Relaxed surfaces of Ag3Sb (Pmmn)

Miller indices refer to the conventional cell with roughly a = 4.8 Å, b = 6.0 Å, c = 5.2 Å. A slab's termination, or an adsorbate's site, needn't be the most stable one. Unless it was free, the lattice is the bulk crystal's, which may come from another functional.

A (100) slab (12 Ag and 4 Sb atoms), relaxed in RPBE:
16
Lattice="5.4325 0 0 0 6.1395 0 0 0 21.8661" pbc="T T F"
Ag 1.87 0.039 7.245
Sb 4.468 1.535 7.19
Ag 1.87 3.031 7.245
Ag 4.472 4.605 7.214
Sb 0.926 4.605 9.57
Ag 3.573 0.044 9.734
Ag 0.826 1.535 9.726
Ag 3.573 3.026 9.734
Ag 1.859 3.114 12.132
Ag 4.606 4.605 12.14
Ag 1.859 6.095 12.132
Sb 4.507 1.535 12.296
Ag 3.562 3.108 14.621
Ag 3.562 6.101 14.621
Ag 0.96 1.535 14.652
Sb 0.964 4.605 14.676

A (100) slab with H added as an adsorbate (12 Ag, 1 H and 4 Sb atoms), relaxed in RPBE with the first 8 atoms held:
17
Lattice="5.4325 0 0 0 6.1395 0 0 0 21.8661" pbc="T T F"
Sb 4.468 1.535 5.94
Ag 1.87 0.039 5.995
Ag 1.87 3.031 5.995
Ag 4.472 4.605 5.964
Sb 0.926 4.605 8.32
Ag 3.573 0.044 8.484
Ag 0.826 1.535 8.476
Ag 3.573 3.026 8.484
Sb 4.484 1.541 10.865
Ag 1.844 3.098 10.976
Ag 1.845 6.126 10.975
Ag 4.524 4.613 11.089
Sb 1.018 4.619 13.422
Ag 0.667 1.55 13.536
Ag 3.383 0.067 13.622
Ag 3.383 3.032 13.617
H 4.318 1.551 14.398

A (100) slab with H added as an adsorbate (12 Ag, 1 H and 4 Sb atoms), relaxed in RPBE with the first 8 atoms held:
17
Lattice="5.4325 0 0 0 6.1395 0 0 0 21.8661" pbc="T T F"
Sb 4.468 1.535 5.94
Ag 1.87 0.039 5.995
Ag 1.87 3.031 5.995
Ag 4.472 4.605 5.964
Sb 0.926 4.605 8.32
Ag 3.573 0.044 8.484
Ag 0.826 1.535 8.476
Ag 3.573 3.026 8.484
Ag 1.811 3.083 10.861
Ag 4.462 4.605 10.868
Ag 1.811 6.126 10.861
Sb 4.57 1.535 11.198
Ag 3.445 3.134 13.381
Ag 3.445 6.076 13.381
Ag 0.937 1.535 13.537
Sb 1.088 4.605 14.276
H 1.391 4.605 15.994
